Relaxed structures from a DFT study of interstitial O near the interface of amorphous Al2O3 on amorphous InGaZn4O7

They can include metastable forms and reference structures, such as a clean host or a free molecule. Learned potentials proposed many of the starting structures, and made any amorphous part.

A periodic cell (Al52Ga11In11O156Zn44, net moment 2 μB), relaxed in r2SCAN:
274
Lattice="11 0 0 0 11 0 0 0 25.5228" pbc="T T T"
Zn 0.72 1.452 0.102
Zn 3.36 4.338 0.217
Zn 2.381 6.871 0.218
Al 10.53 4.657 0.338
O 8.572 7.699 0.278
Ga 6.592 0.538 0.405
O 5.386 4.328 0.426
Zn 5.072 8.853 0.36
Zn 10.537 7.871 0.504
O 7.069 9.752 0.561
In 7.384 5.779 0.83
O 3.152 8.818 0.767
Zn 8.645 2.23 1.408
O 5.89 7.291 1.364
O 3.928 1.794 1.527
O 2.891 5.644 1.549
O 10.504 1.559 1.803
O 6.833 1.313 2.077
O 7.739 3.863 2.101
In 7.699 8.482 2.122
O 10.706 4.545 2.167
O 0.748 7.641 2.201
In 5.647 3.116 2.263
Zn 4.443 6.519 2.375
Zn 1.23 5.761 2.575
Zn 2.334 8.853 2.56
O 8.261 6.535 2.709
Zn 10.676 10.876 2.684
Ga 3.05 0.962 2.896
O 9.511 9.355 2.998
O 1.659 10.671 2.972
Zn 0.312 2.805 3.129
O 4.87 4.875 3.34
In 8.896 4.786 3.642
O 3.764 7.915 3.636
O 2.171 2.444 3.727
Zn 10.51 7.771 3.688
O 6.934 9.613 3.699
Zn 6.293 0.588 3.797
O 4.351 10.992 3.794
O 5.47 2.46 4.376
Zn 5.227 8.959 4.416
O 1.906 5.505 4.46
In 3.381 3.888 4.625
Ga 8.659 10.044 4.619
O 10.197 3.361 4.734
O 10.289 0.198 4.761
Zn 5.758 5.757 4.823
O 9.915 6.34 5.017
O 0.946 8.448 4.972
Zn 1.099 10.417 4.999
Zn 2.606 7.322 5.103
O 7.557 4.993 5.33
O 7.684 0.479 5.366
Zn 4.267 0.572 5.645
O 6.349 7.389 5.607
In 0.348 4.857 5.75
O 8.928 8.682 5.839
Zn 9.438 1.597 5.898
Ga 8.139 6.875 5.905
In 6.427 3.235 6.148
O 4.633 4.639 6.082
O 2.416 0.227 6.176
O 5.053 9.788 6.176
O 1.805 3.584 6.642
In 10.751 8.032 6.692
O 3.313 7.747 6.867
Zn 6.624 10.824 6.89
O 5.371 1.464 7.023
Zn 1.506 1.658 6.993
O 8.18 2.463 7.15
Zn 5.364 8.198 7.253
O 0.579 6.197 7.424
Zn 2.793 9.62 7.414
O 10.689 1.486 7.577
O 8.741 6.907 7.743
O 0.829 9.409 7.723
Zn 4.673 5.126 7.947
O 6.258 4.057 8.196
Zn 2.34 6.821 8.239
O 6.697 9.57 8.388
Ga 1.978 3.836 8.5
O 5.604 6.754 8.52
Zn 4.23 1.198 8.572
Zn 9.726 2.885 8.553
Zn 0.055 10.88 8.665
Zn 7.003 2.369 8.783
Zn 7.306 5.637 8.84
O 2.545 2.11 8.867
Zn 10.248 5.744 8.933
O 3.859 10.306 8.925
O 3.119 5.124 9.101
In 8.335 8.524 9.163
O 8.791 4.489 9.332
O 0.393 4.018 9.391
O 9.489 10.173 9.67
O 5.702 1.417 9.913
O 2.429 7.685 9.906
O 8.562 2.064 10.066
Zn 5.67 10.237 10.069
O 10.434 7.159 10.244
O 1.156 10.998 10.289
O 7.517 7.077 10.412
Zn 5.5 7.272 10.389
In 2.829 9.613 10.688
Ga 8.547 0.394 10.816
In 2.159 1.716 10.983
Ga 8.42 3.697 11.111
Ga 1.077 7.267 11.051
Zn 3.456 5.13 11.213
O 4.769 8.846 11.238
O 6.599 3.932 11.327
O 7.175 10.337 11.305
Ga 5.411 2.497 11.377
Zn 0.406 4.414 11.36
Zn 10.767 10.003 11.419
O 3.706 3.205 11.457
Zn 8.972 6.955 11.731
O 3.519 0.321 11.782
O 9.605 4.956 11.83
O 4.938 6.152 11.938
O 1.695 5.774 12.042
O 1.182 8.824 12.022
O 0.717 2.68 12.136
O 9.748 0.441 12.189
O 9.394 8.67 12.616
Zn 6.471 5.32 12.774
O 8.449 2.666 12.873
Zn 4.74 7.857 12.988
Zn 7.728 9.59 13.014
O 5.651 1.636 13.102
Ga 10.182 2.009 13.125
Al 4.138 0.542 13.393
O 8.012 6.254 13.598
Zn 10.999 8.588 13.68
Zn 9.677 5.299 13.795
O 3.012 7.55 13.87
Al 2.006 6.087 14.019
Ga 7.115 2.433 14.117
Zn 1.577 2.713 14.133
Zn 4.325 3.269 14.086
O 6.347 8.332 14.095
O 3.197 1.683 14.238
O 2.745 4.448 14.209
O 0.216 6.687 14.214
O 6.187 4.087 14.325
O 4.234 10 14.319
O 0.222 1.252 14.381
O 10.538 3.735 14.372
O 7.216 10.644 14.595
O 1.233 9.628 14.792
Al 2.857 8.94 14.94
Al 7.586 7.333 14.971
Al 5.787 9.78 15.26
Al 0.377 0.003 15.521
O 7.788 1.895 15.763
O 9.067 7.854 15.831
O 9.725 10.443 15.945
Al 8.131 0.19 15.977
O 4.362 5.719 16.002
O 1.82 6.021 15.959
Al 10.768 3.775 16.1
Al 2.965 4.464 16.133
Al 5.902 4.782 16.061
Al 0.19 6.736 16.054
O 1.511 3.256 16.232
O 4.603 3.25 16.161
O 6.867 6.368 16.234
O 5.347 0.175 16.549
O 10.102 5.425 16.552
O 3.185 8.477 16.596
O 6.358 8.894 16.69
O 0.972 0.502 17.014
O 7.388 4.142 16.968
Al 9.754 8.992 16.971
Al 4.854 1.791 17.136
O 0.355 8.219 17.071
O 9.862 2.839 17.209
Al 3.533 6.516 17.419
Al 1.647 1.979 17.503
Al 7.962 2.535 17.546
Al 8.532 5.377 17.503
O 7.747 0.005 17.721
Al 6.451 7.466 17.808
O 3.072 4.756 17.907
Al 1.942 8.726 17.867
O 3.302 1.526 17.954
Al 6.087 10.249 17.982
O 6.172 2.33 18.253
O 5.052 6.561 18.437
O 7.795 6.586 18.577
O 2.43 7.233 18.614
O 9.509 9.439 18.674
O 1.111 2.934 18.881
O 2.217 10.098 18.924
O 9.186 4.552 19.025
O 8.813 1.89 19.086
Al 10.226 3.064 19.076
O 6.048 8.818 19.079
O 5.091 0.111 19.331
Al 8.953 0.134 19.262
Al 3.335 0.401 19.348
Al 2.534 4.184 19.456
Al 5.705 3.054 19.795
O 3.895 3.061 20.075
O 6.48 4.639 20.071
O 1.185 5.286 20.058
Al 8.252 5.578 20.136
Al 5.249 5.906 20.077
Al 10.046 8.491 20.059
O 0.774 8.44 20.21
O 10.69 0.257 20.315
Al 2.081 6.958 20.331
O 9.43 6.942 20.424
Al 1.212 10.181 20.534
O 3.628 5.552 20.614
Al 5.103 8.611 20.561
O 7.752 10.829 20.568
Al 6.094 0.333 20.874
O 10.552 3.049 20.894
O 3.387 8.291 20.938
O 2.517 0.444 20.952
O 5.751 2.006 21.221
O 5.945 7.131 21.182
Al 0.627 4.335 21.405
O 9.462 9.131 21.616
Al 10.692 1.482 21.69
O 5.334 9.953 21.659
Al 4.022 2.639 21.893
O 2.288 3.704 22.043
O 8.516 5.458 21.974
O 1.924 6.63 22.121
Al 9.124 7.239 22.158
Al 8.42 10.47 22.236
O 9.191 1.112 22.515
Al 3.336 5.321 22.521
O 0.929 10.098 22.467
Al 3.049 8.03 22.717
Al 2.265 0.371 22.822
O 4.645 4.045 22.836
O 0.956 1.71 22.959
O 0.142 4.745 23.024
O 6.839 0.252 23.064
O 3.855 1.248 23.08
Al 6.041 7.104 23.073
O 7.753 7.681 23.136
O 4.284 6.795 23.153
O 10.512 7.469 23.236
O 7.384 3.28 23.435
Al 10.635 9.268 23.446
O 3.341 9.732 23.42
Al 5.134 10.356 23.41
Al 8.194 4.831 23.541
Al 7.895 1.628 23.588
Al 0.869 6.335 23.635
Al 1.425 3.451 23.774
O 8.976 9.866 23.884
Al 5.812 3.906 24.143
O 2.377 5.185 24.145
O 6.602 5.598 24.055
O 5.865 8.727 24.068
O 1.963 7.853 24.179
Al 7.75 8.797 24.594
O 2.709 2.803 24.899
Al 2.131 9.522 24.949
O 5.464 2.322 25.008
O 2.197 0.329 25.058
Al 3.78 1.422 25.156
O 0.216 3.228 25.163
O 8.913 4.857 25.169
O 0.311 9.467 25.153
O 4.958 10.972 25.159
O 8.133 1.371 25.29
O 0.356 6.154 25.448

A periodic cell (Al52Ga11In11O156Zn44, charge -2), relaxed in r2SCAN:
274
Lattice="11 0 0 0 11 0 0 0 25.5228" pbc="T T T"
Zn 0.701 1.4 0.096
Zn 3.469 4.435 0.105
O 8.506 7.66 0.212
Ga 6.595 0.633 0.32
O 5.465 4.441 0.427
Al 10.596 4.625 0.374
Zn 2.198 6.996 0.404
Zn 5.079 8.902 0.431
Zn 10.464 7.872 0.492
O 7.091 9.81 0.526
In 7.305 5.775 0.564
O 3.131 8.852 0.789
Zn 8.648 2.306 1.341
O 4.028 1.819 1.448
O 5.975 7.319 1.44
O 2.91 5.642 1.509
O 10.53 1.618 1.766
O 6.878 1.403 2.022
O 7.79 4.008 2.054
O 0.817 7.624 2.14
In 7.726 8.503 2.087
In 5.689 3.207 2.186
O 10.787 4.536 2.178
Zn 4.458 6.535 2.331
Zn 1.296 5.742 2.632
Zn 2.33 8.903 2.607
Zn 10.696 10.946 2.669
Ga 3.122 1 2.813
O 8.715 6.784 2.866
O 9.528 9.459 2.924
O 1.691 10.742 2.922
Zn 0.365 2.804 3.136
O 4.895 4.926 3.327
Zn 10.411 7.73 3.546
In 8.958 4.846 3.609
O 3.782 7.935 3.612
O 4.393 0.027 3.74
Zn 6.332 0.633 3.729
O 2.24 2.468 3.666
O 6.947 9.622 3.657
O 5.483 2.525 4.338
Zn 5.249 8.993 4.39
O 1.952 5.477 4.482
In 3.472 3.87 4.594
Ga 8.674 10.065 4.577
O 10.32 0.226 4.748
O 10.235 3.376 4.707
Zn 5.774 5.787 4.814
O 0.954 8.457 4.835
Zn 1.111 10.428 4.961
Zn 2.618 7.316 5.064
O 10.002 6.324 5.171
O 7.685 0.491 5.316
O 7.588 5.019 5.267
Zn 4.284 0.582 5.599
O 6.391 7.407 5.582
In 0.394 4.824 5.784
O 8.964 8.696 5.801
Zn 9.456 1.62 5.871
Ga 8.181 6.89 5.876
O 2.43 0.234 6.146
In 6.463 3.257 6.134
O 4.66 4.672 6.077
O 5.03 9.791 6.165
In 10.817 7.992 6.58
O 1.832 3.556 6.673
O 3.287 7.717 6.832
Zn 6.627 10.83 6.835
O 5.38 1.486 6.989
Zn 1.52 1.634 7.014
O 8.22 2.49 7.13
Zn 5.362 8.165 7.198
Zn 2.851 9.614 7.351
O 0.618 6.182 7.47
O 10.714 1.464 7.607
O 8.726 6.906 7.739
O 0.857 9.371 7.67
Zn 4.697 5.149 7.947
O 6.271 4.065 8.187
Zn 2.359 6.834 8.25
O 6.756 9.679 8.394
Zn 4.253 1.188 8.534
Zn 9.723 2.876 8.533
Ga 1.999 3.833 8.52
O 5.609 6.79 8.53
Zn 0.075 10.825 8.635
Zn 7.008 2.37 8.754
Zn 7.328 5.651 8.798
O 2.583 2.111 8.896
Zn 10.271 5.748 8.929
O 3.865 10.306 8.904
O 3.147 5.115 9.124
In 8.326 8.535 9.093
O 8.816 4.493 9.34
O 0.42 4 9.425
O 9.518 10.139 9.691
O 5.701 1.423 9.905
O 2.471 7.663 9.937
O 8.57 2.058 10.067
Zn 5.704 10.253 10.054
O 10.485 7.119 10.285
O 1.173 10.976 10.275
O 7.547 7.116 10.411
Zn 5.534 7.295 10.389
In 2.856 9.615 10.659
Ga 8.567 0.383 10.807
In 2.158 1.709 10.979
Ga 8.433 3.7 11.091
Ga 1.121 7.249 11.082
Zn 3.484 5.132 11.192
O 4.786 8.864 11.246
Ga 5.42 2.486 11.372
O 6.614 3.917 11.351
Zn 0.414 4.414 11.374
Zn 10.786 9.971 11.397
O 7.172 10.393 11.351
O 3.721 3.206 11.526
Zn 8.997 6.96 11.71
O 3.512 0.322 11.787
O 9.609 4.945 11.854
O 4.952 6.155 11.945
O 1.202 8.814 12.042
O 1.722 5.757 12.085
O 9.784 0.425 12.174
O 0.725 2.671 12.158
O 9.397 8.653 12.65
Zn 6.479 5.316 12.776
O 8.459 2.653 12.891
Zn 4.729 7.864 12.973
Zn 7.727 9.582 13.014
O 5.642 1.631 13.116
Ga 10.183 1.984 13.115
Al 4.128 0.538 13.395
O 8.006 6.241 13.622
Zn 0.012 8.575 13.685
Zn 9.677 5.302 13.807
O 3.023 7.536 13.907
Zn 4.301 3.262 14.04
Al 2.024 6.069 14.05
Ga 7.11 2.423 14.116
Zn 1.559 2.705 14.149
O 6.335 8.329 14.1
O 3.177 1.666 14.248
O 6.171 4.072 14.331
O 2.725 4.424 14.26
O 0.245 6.68 14.268
O 4.226 9.998 14.324
O 0.183 1.268 14.425
O 10.556 3.758 14.401
O 7.203 10.634 14.61
O 1.23 9.638 14.796
Al 7.559 7.323 14.979
Al 2.85 8.944 14.951
Al 5.774 9.767 15.265
Al 0.365 10.998 15.539
O 7.781 1.885 15.771
O 9.019 7.845 15.86
Al 8.118 0.177 15.986
O 4.335 5.666 16.043
O 1.848 6.003 16.035
O 9.713 10.433 15.95
Al 10.764 3.768 16.125
Al 5.888 4.764 16.058
Al 0.223 6.714 16.099
O 4.577 3.213 16.155
Al 2.972 4.39 16.18
O 6.804 6.365 16.225
O 1.494 3.226 16.279
O 5.318 0.156 16.567
O 10.11 5.425 16.597
O 3.165 8.495 16.607
O 6.331 8.885 16.701
O 0.952 0.486 17.041
O 7.387 4.143 16.962
Al 9.737 8.979 16.971
Al 4.826 1.768 17.139
O 0.344 8.219 17.076
O 9.843 2.846 17.236
Al 3.468 6.447 17.439
Al 7.947 2.53 17.541
Al 8.529 5.368 17.526
Al 1.621 1.958 17.557
O 7.726 10.989 17.727
Al 6.39 7.445 17.801
Al 1.937 8.725 17.882
O 3.288 1.52 17.992
O 3.057 4.678 17.974
Al 6.063 10.237 18.002
O 6.156 2.321 18.23
O 4.995 6.538 18.447
O 7.748 6.577 18.567
O 2.384 7.208 18.615
O 9.506 9.445 18.668
O 1.075 2.893 18.944
O 2.231 10.089 18.94
O 8.778 1.882 19.092
Al 10.188 3.061 19.11
O 9.148 4.554 19.056
O 5.982 8.796 19.078
Al 8.94 0.126 19.267
O 5.102 0.123 19.37
Al 3.341 0.396 19.392
Al 2.503 4.146 19.56
Al 5.718 3.01 19.787
O 6.437 4.61 20.042
O 1.1 5.288 20.048
Al 8.192 5.608 20.14
Al 5.185 5.854 20.073
Al 10.036 8.505 20.054
O 3.911 2.982 20.17
O 0.759 8.443 20.191
O 10.687 0.268 20.307
Al 2.006 6.946 20.332
O 9.39 6.971 20.402
O 3.562 5.483 20.613
Al 5.052 8.552 20.566
Al 1.203 10.178 20.551
O 7.757 10.765 20.561
Al 6.119 0.261 20.933
O 10.472 3.06 20.933
O 3.337 8.229 20.946
O 2.502 0.41 20.975
O 5.872 1.977 21.227
O 5.888 7.071 21.159
Al 0.499 4.401 21.432
O 9.502 9.146 21.615
Al 10.67 1.473 21.702
O 5.295 9.887 21.664
Al 4.243 2.538 21.941
O 2.115 3.789 22.03
O 8.417 5.532 21.953
O 1.823 6.605 22.12
Al 9.063 7.284 22.144
Al 8.425 10.439 22.251
O 9.164 1.089 22.507
Al 3.278 5.26 22.517
O 0.91 10.089 22.472
Al 3.006 7.971 22.736
Al 2.259 0.344 22.861
O 0.962 1.703 22.947
O 4.654 4.004 22.86
O 6.833 0.173 23.02
O 3.903 1.159 23.034
O 10.753 4.814 22.998
O 7.665 7.831 23.015
O 4.233 6.725 23.12
Al 6.02 7.044 23.073
O 10.449 7.474 23.259
O 7.607 3.332 23.356
Al 8.831 4.62 23.378
O 3.313 9.673 23.412
Al 5.101 10.27 23.431
Al 10.624 9.267 23.46
Al 7.824 1.621 23.586
Al 0.811 6.342 23.671
Al 1.541 3.352 23.782
O 8.983 9.857 23.898
O 6.602 5.633 24.043
Al 5.973 3.893 24.139
O 2.232 5.121 24.089
O 5.796 8.654 24.117
O 1.941 7.812 24.21
Al 7.693 8.823 24.564
O 5.718 2.184 24.771
O 2.899 2.822 24.809
O 2.184 0.343 24.95
Al 2.134 9.523 24.945
Al 3.982 1.464 25.067
O 0.331 3.232 25.141
O 8.999 4.788 25.161
O 0.309 9.456 25.166
O 4.93 10.887 25.173
O 8.254 1.34 25.254
O 0.314 6.163 25.454

A periodic cell (Al52Ga11In11O156Zn44), relaxed in r2SCAN:
274
Lattice="11 0 0 0 11 0 0 0 25.5228" pbc="T T T"
Al 3.627 1.356 0.05
Zn 0.541 1.334 0.212
Zn 3.343 4.391 0.169
O 8.523 7.718 0.17
O 5.324 4.093 0.327
Al 10.658 4.578 0.347
Zn 2.176 7.023 0.437
Zn 10.475 7.915 0.424
Zn 5.071 8.625 0.391
Ga 6.692 0.488 0.509
O 6.976 9.704 0.587
In 7.531 5.803 0.661
O 3.193 8.858 0.809
Zn 8.618 2.309 1.442
O 2.889 5.646 1.52
O 5.985 7.187 1.452
O 3.921 1.888 1.712
O 10.44 1.576 1.859
O 7.735 3.996 2.048
O 6.846 1.4 2.097
O 10.806 4.478 2.141
O 0.824 7.639 2.092
In 7.716 8.445 2.134
In 5.654 3.221 2.311
Zn 4.429 6.516 2.398
Zn 1.26 5.738 2.638
O 8.69 6.617 2.591
Zn 2.34 8.916 2.652
Zn 10.709 10.905 2.813
O 9.506 9.388 2.953
Ga 3.028 0.966 3.064
O 1.657 10.694 3.052
Zn 0.322 2.791 3.187
O 4.815 4.893 3.374
Zn 10.436 7.704 3.542
In 8.916 4.824 3.647
O 3.766 7.918 3.637
O 6.922 9.596 3.655
Zn 6.3 0.636 3.836
O 2.147 2.449 3.824
O 4.39 10.999 3.824
O 5.5 2.514 4.391
Zn 5.234 8.973 4.449
O 1.898 5.482 4.482
Ga 8.624 10.029 4.604
O 10.178 3.377 4.718
In 3.374 3.872 4.714
O 10.267 0.172 4.804
Zn 5.703 5.766 4.868
O 0.892 8.38 4.85
O 9.926 6.307 5.065
Zn 2.577 7.315 5.092
O 7.536 5.023 5.279
Zn 0.995 10.325 5.255
O 7.651 0.452 5.354
O 6.337 7.398 5.583
Zn 4.3 0.555 5.696
In 0.338 4.828 5.787
O 8.905 8.65 5.794
Zn 9.427 1.58 5.921
Ga 8.112 6.872 5.922
O 4.631 4.656 6.129
O 2.447 0.26 6.176
In 6.449 3.247 6.186
O 5.04 9.774 6.216
In 10.731 7.954 6.616
O 1.829 3.593 6.665
O 3.26 7.733 6.84
Zn 6.636 10.807 6.91
O 5.4 1.473 7.045
Zn 1.532 1.66 7.029
O 8.207 2.482 7.146
Zn 5.359 8.167 7.259
O 0.573 6.177 7.45
O 0.777 9.525 7.428
Zn 2.85 9.617 7.393
O 10.717 1.497 7.594
O 8.742 6.908 7.741
Zn 4.689 5.121 8.008
O 6.261 4.046 8.22
Zn 2.353 6.801 8.233
O 6.756 9.617 8.424
Zn 9.717 2.88 8.544
Ga 1.987 3.842 8.529
O 5.601 6.767 8.546
Zn 4.248 1.191 8.58
Zn 0.065 10.851 8.633
Zn 7.005 2.352 8.788
O 2.574 2.124 8.889
Zn 7.31 5.634 8.857
O 3.859 10.307 8.924
Zn 10.251 5.734 8.961
O 3.118 5.134 9.142
In 8.347 8.519 9.172
O 8.802 4.481 9.344
O 0.405 4.011 9.417
O 9.533 10.148 9.684
O 5.704 1.396 9.934
O 2.361 7.738 9.857
O 8.573 2.049 10.068
Zn 5.701 10.234 10.073
O 10.435 7.159 10.259
O 1.173 10.974 10.253
O 7.534 7.078 10.432
Zn 5.528 7.282 10.404
In 2.853 9.614 10.689
Ga 8.575 0.379 10.815
In 2.151 1.703 10.979
Ga 8.433 3.685 11.104
Ga 1.082 7.27 11.06
Zn 3.471 5.114 11.229
O 4.773 8.848 11.25
O 6.611 3.911 11.341
O 7.202 10.339 11.326
Ga 5.418 2.481 11.383
Zn 0.418 4.405 11.376
Zn 10.794 9.988 11.41
O 3.714 3.191 11.509
Zn 8.985 6.951 11.745
O 3.493 0.32 11.811
O 9.616 4.942 11.84
O 4.944 6.141 11.948
O 1.707 5.775 12.046
O 1.201 8.819 12.047
O 9.784 0.429 12.185
O 0.731 2.669 12.16
O 9.411 8.653 12.648
Zn 6.476 5.306 12.769
O 8.46 2.646 12.874
Zn 4.744 7.848 12.982
Zn 7.749 9.581 13.016
O 5.645 1.626 13.118
Ga 10.189 1.989 13.13
Al 4.131 0.534 13.411
O 8.009 6.232 13.604
Zn 0.02 8.583 13.694
Zn 9.672 5.278 13.794
O 3.016 7.529 13.868
Al 2.01 6.069 14.02
Ga 7.119 2.422 14.106
Zn 1.579 2.687 14.144
Zn 4.316 3.264 14.051
O 6.352 8.323 14.097
O 2.726 4.423 14.22
O 0.224 6.665 14.223
O 3.202 1.662 14.288
O 6.191 4.072 14.327
O 4.239 9.982 14.324
O 0.213 1.246 14.411
O 10.525 3.724 14.398
O 7.217 10.642 14.593
O 1.251 9.624 14.831
Al 2.87 8.918 14.931
Al 7.58 7.31 14.966
Al 5.798 9.76 15.246
Al 0.382 10.998 15.551
O 7.808 1.89 15.755
O 9.063 7.812 15.828
O 9.725 10.415 15.942
Al 8.142 0.181 15.964
O 4.348 5.686 15.996
O 1.827 6.004 15.981
O 4.595 3.241 16.144
Al 10.758 3.764 16.118
Al 2.964 4.428 16.139
Al 5.902 4.773 16.05
Al 0.189 6.705 16.051
O 6.821 6.373 16.225
O 1.494 3.249 16.261
O 5.33 0.157 16.547
O 10.113 5.41 16.601
O 3.202 8.413 16.576
O 6.388 8.899 16.69
O 7.402 4.149 16.98
Al 9.742 8.958 16.953
O 0.914 0.529 17.061
Al 4.839 1.782 17.097
O 0.345 8.189 17.06
O 9.85 2.853 17.253
Al 3.517 6.484 17.395
Al 1.617 1.995 17.539
Al 7.961 2.519 17.524
Al 8.555 5.357 17.552
O 7.747 0.019 17.712
Al 6.427 7.452 17.787
Al 1.941 8.653 17.818
O 3.291 1.541 17.943
O 3.071 4.716 17.927
Al 6.091 10.243 17.966
O 6.167 2.33 18.198
O 5.033 6.539 18.421
O 7.787 6.596 18.571
O 2.437 7.197 18.615
O 9.476 9.41 18.652
O 2.244 10.033 18.829
O 1.09 2.931 18.94
O 8.777 1.885 19.105
Al 10.188 3.052 19.116
O 9.164 4.558 19.11
O 5.974 8.816 19.064
Al 8.953 0.123 19.238
Al 3.343 0.345 19.249
O 5.103 0.133 19.318
Al 2.517 4.186 19.491
Al 5.756 3.09 19.718
Al 10.023 8.472 20.03
O 3.96 3.107 20.118
O 6.454 4.689 20.065
O 1.127 5.299 20.055
Al 5.184 5.926 20.07
O 0.747 8.402 20.121
O 10.703 0.233 20.226
Al 8.182 5.621 20.163
Al 2.027 6.961 20.323
Al 1.205 10.129 20.411
O 9.376 6.958 20.456
O 7.761 10.764 20.547
O 3.552 5.587 20.616
Al 5.034 8.651 20.561
Al 6.122 0.334 20.845
O 2.466 0.413 20.791
O 10.514 3.002 20.966
O 3.307 8.353 20.977
O 5.931 2.056 21.148
O 5.842 7.159 21.173
Al 0.556 4.354 21.395
O 9.54 9.141 21.617
Al 10.766 1.38 21.663
O 5.302 9.99 21.661
Al 4.308 2.624 21.857
O 2.151 3.777 22.028
O 8.351 5.601 22.051
O 1.831 6.664 22.138
Al 9.035 7.332 22.173
Al 8.396 10.38 22.217
O 0.969 10.052 22.354
O 9.328 0.927 22.538
Al 3.239 5.348 22.489
Al 2.372 0.314 22.582
O 3.982 1.15 22.782
O 4.63 4.125 22.801
Al 2.971 8.081 22.754
O 1.091 1.606 22.933
O 10.826 4.861 22.939
O 6.89 0.239 23.031
O 8.095 3.18 22.968
O 7.608 7.971 22.963
O 4.2 6.827 23.148
Al 5.961 7.225 23.059
Al 9.075 4.668 23.316
O 10.432 7.493 23.292
Al 10.633 9.311 23.386
Al 5.096 10.569 23.397
O 3.268 9.853 23.504
Al 8.033 1.496 23.622
Al 0.833 6.37 23.669
Al 1.646 3.255 23.753
O 6.943 3.038 23.917
O 8.973 9.868 23.909
Al 5.74 4.339 24.148
O 2.251 5.093 24.091
O 5.737 8.849 24.106
O 6.509 5.892 24.204
O 1.946 7.867 24.246
Al 7.674 8.864 24.556
O 3.03 2.749 24.756
Al 2.127 9.583 25.024
O 5.08 0.445 25.094
O 0.397 3.169 25.101
O 9.047 4.72 25.098
O 0.305 9.546 25.099
O 8.229 1.29 25.349
O 0.313 6.15 25.434
O 2.178 0.335 25.512
